Relaxed structures: SnSe2 on ZrS2

In the stack, the two sheets are strained by up to about 3% to share a cell.

The stack (S26Se24Sn12Zr13), relaxed in r2SCAN+rVV10:
75
Lattice="13.2466 0 0 -6.6233 11.4719 0 0 0 23.4507" pbc="T T F"
S 7.643 0.293 6.998
S 4.076 1.179 6.997
S 0.509 2.06 6.998
S 10.188 2.941 6.998
S 6.623 3.823 6.998
S 3.055 4.706 6.998
S -0.509 5.589 6.997
S 9.172 6.472 6.998
S 5.605 7.351 6.997
S 2.037 8.236 6.997
S -1.528 9.118 6.997
S -5.094 10.001 6.998
S 4.584 10.883 6.998
Zr 0 0 8.437
Zr 9.68 0.882 8.441
Zr 6.114 1.765 8.442
Zr 2.547 2.647 8.441
Zr -1.02 3.53 8.441
Zr 8.661 4.412 8.442
Zr 5.094 5.295 8.442
Zr 1.528 6.177 8.443
Zr -2.038 7.06 8.442
Zr 7.642 7.943 8.441
Zr 4.076 8.824 8.441
Zr 0.51 9.706 8.442
Zr -3.057 10.59 8.441
S 2.035 0.59 9.879
S 11.716 1.468 9.882
S 8.151 2.352 9.89
S 4.584 3.237 9.889
S 1.016 4.119 9.888
S -2.547 5 9.889
S 7.136 5.883 9.886
S 3.568 6.765 9.888
S 0 7.648 9.889
S -3.564 8.534 9.881
S 6.116 9.411 9.876
S 2.547 10.291 9.886
S -1.021 11.18 9.887
Se 2.522 0.167 13.296
Se 9.142 0.173 13.291
Se -0.79 2.085 13.294
Se 5.831 2.08 13.289
Se 2.52 3.994 13.29
Se 9.141 3.995 13.289
Se -0.793 5.905 13.288
Se 5.826 5.906 13.291
Se -4.109 7.814 13.295
Se 2.515 7.82 13.29
Se -0.794 9.727 13.29
Se 5.827 9.733 13.298
Sn 0.311 0.17 14.875
Sn 6.934 0.171 14.873
Sn 3.622 2.083 14.873
Sn 10.244 2.081 14.873
Sn 0.31 3.994 14.871
Sn 6.934 3.993 14.872
Sn -3.001 5.905 14.872
Sn 3.623 5.906 14.872
Sn 0.31 7.818 14.87
Sn 6.934 7.817 14.874
Sn -3.001 9.731 14.873
Sn 3.621 9.73 14.873
Se 1.414 5.906 16.449
Se -1.898 7.818 16.45
Se 4.726 0.17 16.451
Se 11.349 0.171 16.451
Se 1.414 2.082 16.45
Se 8.037 2.083 16.451
Se -1.899 3.994 16.45
Se 4.726 3.994 16.451
Se 8.037 5.905 16.451
Se 4.725 7.818 16.45
Se -5.21 9.73 16.451
Se 1.414 9.731 16.45
